Relaxed structures: P63/mmc Mg(0001) on Cmcm ScGe2(010)

9 cells of Mg(0001) on 5 of ScGe2(010), with [1-100] along [101]; the film is strained by −0.3% and −4.7% in the plane and +1.2% along its normal. The learned potential PET-MAD placed the film on the substrate, for up to three pairs of terminations. DFT then relaxed up to 6 Å on each side of the interface, with the rest of the substrate held and the rest of the film rigid, and the same atoms of each slab alone.

The interface (Ge40Mg45Sc20), relaxed in r2SCAN+rVV10:
105
Lattice="3.7774 3.8681 0 -11.3323 7.7362 0 0 0 38.4" pbc="T T F"
Sc -4.727 3.869 6.63
Sc -0.95 3.869 6.63
Sc 2.828 3.869 6.63
Sc -8.505 7.737 6.63
Sc -4.727 7.737 6.63
Ge 0.939 1.934 6.848
Ge -6.616 5.802 6.848
Ge -2.838 5.802 6.848
Ge 0.939 5.802 6.848
Ge -6.616 9.67 6.848
Ge -0.946 1.931 8.681
Ge -4.723 5.799 8.681
Ge -0.946 5.799 8.681
Ge -8.501 9.667 8.681
Ge -4.723 9.667 8.681
Sc -2.835 3.862 9.415
Sc 0.942 3.862 9.415
Sc -10.39 7.731 9.415
Sc -6.613 7.731 9.415
Sc -2.835 7.731 9.415
Ge -2.833 1.934 11.566
Ge 0.944 1.934 11.566
Ge -4.722 3.868 11.607
Ge -0.944 3.868 11.607
Ge 2.833 3.868 11.607
Ge -6.611 5.802 11.566
Ge -2.833 5.802 11.566
Ge -8.499 7.736 11.607
Ge -4.722 7.736 11.607
Ge -6.61 9.67 11.566
Sc -0.944 1.934 13.791
Sc -8.499 5.802 13.791
Sc -4.722 5.802 13.791
Sc -0.944 5.802 13.791
Sc -8.499 9.67 13.791
Ge -2.833 3.868 14.482
Ge 0.944 3.868 14.482
Ge -10.388 7.736 14.482
Ge -6.611 7.736 14.482
Ge -2.833 7.736 14.482
Ge -8.499 7.737 16.148
Ge -4.72 7.739 16.149
Ge -4.718 3.863 16.152
Ge -0.943 3.871 16.156
Ge 2.829 3.873 16.153
Sc -2.828 1.94 16.892
Sc 0.945 1.93 16.915
Sc -6.601 5.8 16.85
Sc -2.836 5.804 16.916
Sc -6.615 9.679 16.852
Ge -8.496 5.801 18.998
Ge -6.612 7.735 18.983
Ge -0.945 1.921 19.099
Ge -2.845 3.866 19.089
Ge 0.956 3.874 19.098
Ge -4.747 5.814 19.078
Ge -0.939 5.814 19.107
Ge -10.375 7.707 19.08
Ge -2.841 7.771 19.087
Ge -8.465 9.66 19.084
Mg -0.956 3.86 21.23
Mg 1.096 1.757 21.267
Mg -3.008 5.966 21.269
Mg -8.149 7.384 21.254
Mg -5.083 8.094 21.257
Mg -6.017 5.194 21.446
Mg -7.216 10.296 21.448
Mg -3.898 3.035 21.487
Mg 1.997 4.722 21.49
Mg 0.783 3.425 23.937
Mg -1.306 5.566 23.933
Mg -6.35 6.902 23.923
Mg -3.397 7.716 23.925
Mg -8.453 9.022 23.932
Mg -5.474 9.872 23.909
Mg -0.034 0.423 23.951
Mg -2.145 2.583 23.96
Mg -4.251 4.742 23.956
Mg 1.124 1.697 26.516
Mg -3.912 2.986 26.516
Mg -0.974 3.845 26.516
Mg 1.964 4.705 26.516
Mg -6.011 5.135 26.516
Mg -3.073 5.995 26.516
Mg -8.109 7.284 26.516
Mg -5.171 8.143 26.516
Mg -7.27 10.292 26.516
Mg -0.071 0.415 29.137
Mg -2.17 2.564 29.137
Mg 0.768 3.423 29.137
Mg -4.269 4.713 29.137
Mg -1.331 5.572 29.137
Mg -6.367 6.861 29.137
Mg -3.429 7.721 29.137
Mg -8.466 9.01 29.137
Mg -5.528 9.87 29.137
Mg 1.12 1.696 31.783
Mg -3.916 2.985 31.783
Mg -0.978 3.845 31.783
Mg 1.96 4.704 31.783
Mg -6.015 5.134 31.783
Mg -3.077 5.994 31.783
Mg -8.114 7.283 31.783
Mg -5.176 8.143 31.783
Mg -7.274 10.292 31.783

The strained slab of P63/mmc Mg(0001) alone (Mg45), relaxed in r2SCAN+rVV10:
45
Lattice="3.7774 3.8681 0 -11.3323 7.7362 0 0 0 24" pbc="T T F"
Mg 1.127 1.708 6.738
Mg -3.911 2.999 6.748
Mg -0.972 3.859 6.738
Mg 1.964 4.719 6.747
Mg -6.007 5.147 6.744
Mg -3.073 6.008 6.738
Mg -8.105 7.296 6.734
Mg -5.171 8.16 6.733
Mg -7.269 10.307 6.743
Mg -0.035 0.426 9.385
Mg -2.133 2.576 9.386
Mg 0.806 3.434 9.385
Mg -4.231 4.726 9.386
Mg -1.293 5.583 9.385
Mg -6.328 6.875 9.384
Mg -3.39 7.733 9.384
Mg -8.428 9.022 9.385
Mg -5.489 9.883 9.381
Mg 1.139 1.709 12
Mg -3.898 2.998 12
Mg -0.96 3.857 12
Mg 1.978 4.717 12
Mg -5.996 5.147 12
Mg -3.058 6.006 12
Mg -8.095 7.296 12
Mg -5.157 8.155 12
Mg -7.255 10.304 12
Mg -0.057 0.427 14.621
Mg -2.155 2.576 14.621
Mg 0.782 3.435 14.621
Mg -4.254 4.725 14.621
Mg -1.316 5.584 14.621
Mg -6.353 6.873 14.621
Mg -3.415 7.733 14.621
Mg -8.451 9.023 14.621
Mg -5.513 9.882 14.621
Mg 1.135 1.708 17.267
Mg -3.902 2.997 17.267
Mg -0.964 3.857 17.267
Mg 1.974 4.716 17.267
Mg -6 5.146 17.267
Mg -3.062 6.006 17.267
Mg -8.099 7.295 17.267
Mg -5.161 8.155 17.267
Mg -7.26 10.304 17.267

The interface (Ge40Mg45Sc20), relaxed in r2SCAN+rVV10:
105
Lattice="3.7774 3.8681 0 -11.3323 7.7362 0 0 0 40.32" pbc="T T F"
Ge 0.943 1.933 7.395
Ge -4.716 3.877 7.403
Ge -0.939 3.877 7.403
Ge 2.838 3.877 7.403
Ge -6.612 5.801 7.395
Ge -2.835 5.801 7.395
Ge 0.943 5.801 7.395
Ge -8.494 7.745 7.403
Ge -4.716 7.745 7.403
Ge -6.612 9.669 7.395
Sc -0.946 1.933 9.671
Sc -4.723 5.801 9.671
Sc -0.946 5.801 9.671
Sc -8.501 9.669 9.671
Sc -4.723 9.669 9.671
Ge -2.832 3.868 10.257
Ge 0.945 3.868 10.257
Ge -10.387 7.736 10.257
Ge -6.61 7.736 10.257
Ge -2.832 7.736 10.257
Ge -4.722 3.868 11.973
Ge -0.944 3.868 11.973
Ge 2.833 3.868 11.973
Ge -8.499 7.736 11.973
Ge -4.722 7.736 11.973
Sc -2.833 1.934 12.664
Sc 0.944 1.934 12.664
Sc -6.611 5.802 12.664
Sc -2.833 5.802 12.664
Sc -6.61 9.67 12.664
Ge -2.833 3.868 14.848
Ge 0.944 3.868 14.848
Ge -10.388 7.736 14.848
Ge -6.611 7.736 14.848
Ge -2.833 7.736 14.848
Ge -0.944 1.934 14.889
Ge -8.499 5.802 14.889
Ge -4.722 5.802 14.889
Ge -0.944 5.802 14.889
Ge -8.499 9.67 14.889
Sc -4.729 3.852 17.06
Sc -0.942 3.878 17.065
Sc 2.818 3.853 17.055
Sc -8.496 7.733 17.063
Sc -4.717 7.74 17.059
Ge -2.81 1.932 17.727
Ge 0.912 1.927 17.74
Ge -2.86 5.792 17.727
Ge -6.604 9.661 17.685
Ge -6.596 5.806 17.753
Ge -0.952 5.792 19.525
Ge -8.516 9.654 19.508
Ge -8.493 5.808 19.583
Ge -4.724 5.803 19.62
Ge -0.941 1.932 19.651
Sc -10.41 7.703 19.832
Sc -2.846 3.858 19.864
Sc 0.954 3.875 19.888
Sc -2.831 7.725 19.863
Sc -6.603 7.762 19.884
Mg -5.075 4.535 22.43
Mg -2.198 5.47 22.394
Mg -9.289 8.89 22.386
Mg -6.418 9.684 22.438
Mg -3.089 2.252 22.494
Mg 2.83 4.094 22.455
Mg -7.326 6.535 22.545
Mg -4.431 7.496 22.503
Mg -0.253 3.172 22.566
Mg -1.331 1.907 25.124
Mg 1.621 2.788 25.089
Mg -3.407 4.077 25.079
Mg -0.5 4.947 25.119
Mg -5.514 6.209 25.114
Mg -2.582 7.095 25.081
Mg -10.548 7.52 25.083
Mg -7.619 8.379 25.086
Mg -4.701 9.226 25.121
Mg -3.08 2.35 27.712
Mg -0.142 3.21 27.712
Mg 2.796 4.069 27.712
Mg -5.179 4.499 27.712
Mg -2.241 5.359 27.712
Mg -7.277 6.648 27.712
Mg -4.339 7.508 27.712
Mg -9.376 8.797 27.712
Mg -6.438 9.656 27.712
Mg -1.338 1.928 30.333
Mg 1.6 2.787 30.333
Mg -3.436 4.077 30.333
Mg -0.498 4.936 30.333
Mg -5.535 6.226 30.333
Mg -2.597 7.085 30.333
Mg -10.572 7.515 30.333
Mg -7.634 8.375 30.333
Mg -4.696 9.234 30.333
Mg -3.084 2.349 32.978
Mg -0.146 3.209 32.978
Mg 2.792 4.069 32.978
Mg -5.183 4.498 32.978
Mg -2.245 5.358 32.978
Mg -7.281 6.647 32.978
Mg -4.343 7.507 32.978
Mg -9.38 8.796 32.978
Mg -6.442 9.656 32.978
